Relaxed crystal structures

VMoC (P3m1), no spin, relaxed in r2SCAN:
{"group": "P3m1", "cell": {"a": 8.895, "c": 4.572}, "sites": [["V", "3d", 0.1119, 0.8881, -0.0055], ["V", "3d", 0.4437, 0.5563, 0], ["V", "3d", 0.7787, 0.2213, 0.0065], ["Mo", "3d", 0.2212, 0.7788, 0.4918], ["Mo", "3d", 0.5562, 0.4438, 0.499], ["Mo", "3d", 0.8889, 0.1111, 0.4978], ["C", "1a", 0, 0, 0.2312], ["C", "1b", "1/3", "2/3", 0.7601], ["C", "1c", "2/3", "1/3", 0.7746], ["C", "6e", 0.3349, 0.0005, 0.7663]]}

V18Mo18C17O (P3m1), no spin, relaxed in r2SCAN:
{"group": "P3m1", "cell": {"a": 8.91, "c": 9.116}, "sites": [["V", "3d", 0.1111, 0.8889, -0.0004], ["V", "3d", 0.4443, 0.5557, 0], ["V", "3d", 0.7781, 0.2219, 0.0021], ["V", "3d", 0.1128, 0.8872, 0.5009], ["V", "3d", 0.4445, 0.5555, 0.4999], ["V", "3d", 0.7777, 0.2223, 0.5007], ["Mo", "3d", 0.2222, 0.7778, 0.2483], ["Mo", "3d", 0.5554, 0.4446, 0.2486], ["Mo", "3d", 0.8865, 0.1135, 0.2454], ["Mo", "3d", 0.2222, 0.7778, 0.7471], ["Mo", "3d", 0.5558, 0.4442, 0.7485], ["Mo", "3d", 0.8889, 0.1111, 0.7486], ["O", "1a", 0, 0, 0.3943], ["C", "1b", "1/3", "2/3", 0.383], ["C", "1c", "2/3", "1/3", 0.3837], ["C", "6e", 0.3336, 0.0004, 0.3829], ["C", "1a", 0, 0, 0.8831], ["C", "1b", "1/3", "2/3", 0.8829], ["C", "1c", "2/3", "1/3", 0.8837], ["C", "6e", 0.3333, -0.0001, 0.8832]]}

V24Mo24C24Se (P31m), no spin, relaxed in r2SCAN:
{"group": "P31m", "cell": {"a": 10.383, "c": 9.14}, "sites": [["Se", "1a", 0, 0, 0.0237], ["V", "3c", 0.7865, 0, 0.0088], ["V", "3c", 0.335, 0, 0.0002], ["V", "6d", 0.5065, 0.3381, -0.0022], ["V", "3c", 0.8352, 0, 0.4977], ["V", "3c", 0.3304, 0, 0.503], ["V", "6d", 0.5009, 0.3347, 0.4997], ["Mo", "3c", 0.1702, 0, 0.2497], ["Mo", "3c", 0.6639, 0, 0.2521], ["Mo", "6d", 0.4998, 0.1662, 0.2492], ["Mo", "3c", 0.1705, 0, 0.752], ["Mo", "3c", 0.6632, 0, 0.7444], ["Mo", "6d", 0.5002, 0.1672, 0.7468], ["C", "1a", 0, 0, 0.3715], ["C", "2b", "1/3", "2/3", 0.3828], ["C", "3c", 0.4967, 0, 0.3847], ["C", "6d", 0.1678, 0.3348, 0.3844], ["C", "1a", 0, 0, 0.6384], ["C", "2b", "1/3", "2/3", 0.8775], ["C", "3c", 0.4979, 0, 0.8812], ["C", "6d", 0.1696, 0.3399, 0.8802]]}

V24Mo24C24F (P31m), no spin, relaxed in r2SCAN:
{"group": "P31m", "cell": {"a": 10.307, "c": 9.178}, "sites": [["F", "1a", 0, 0, 0.116], ["V", "3c", 0.8284, 0, -0.0091], ["V", "3c", 0.3335, 0, -0.0012], ["V", "6d", 0.4999, 0.3338, 0], ["V", "3c", 0.8328, 0, 0.5017], ["V", "3c", 0.3352, 0, 0.5017], ["V", "6d", 0.5002, 0.3329, 0.4995], ["Mo", "3c", 0.1748, 0, 0.2554], ["Mo", "3c", 0.6671, 0, 0.2496], ["Mo", "6d", 0.5002, 0.1657, 0.2484], ["Mo", "3c", 0.1693, 0, 0.7441], ["Mo", "3c", 0.6652, 0, 0.7463], ["Mo", "6d", 0.5009, 0.1672, 0.749], ["C", "1a", 0, 0, 0.3893], ["C", "2b", "1/3", "2/3", 0.3825], ["C", "3c", 0.5008, 0, 0.3837], ["C", "6d", 0.167, 0.3349, 0.385], ["C", "1a", 0, 0, 0.8637], ["C", "2b", "1/3", "2/3", 0.8842], ["C", "3c", 0.5, 0, 0.8829], ["C", "6d", 0.1675, 0.3347, 0.881]]}

VMoC (P3m1), relaxed in PBEsol:
{"group": "P3m1", "cell": {"a": 2.955, "c": 4.533}, "sites": [["V", "1a", 0, 0, 0], ["Mo", "1b", "1/3", "2/3", 0.498], ["C", "1c", "2/3", "1/3", 0.7659]]}
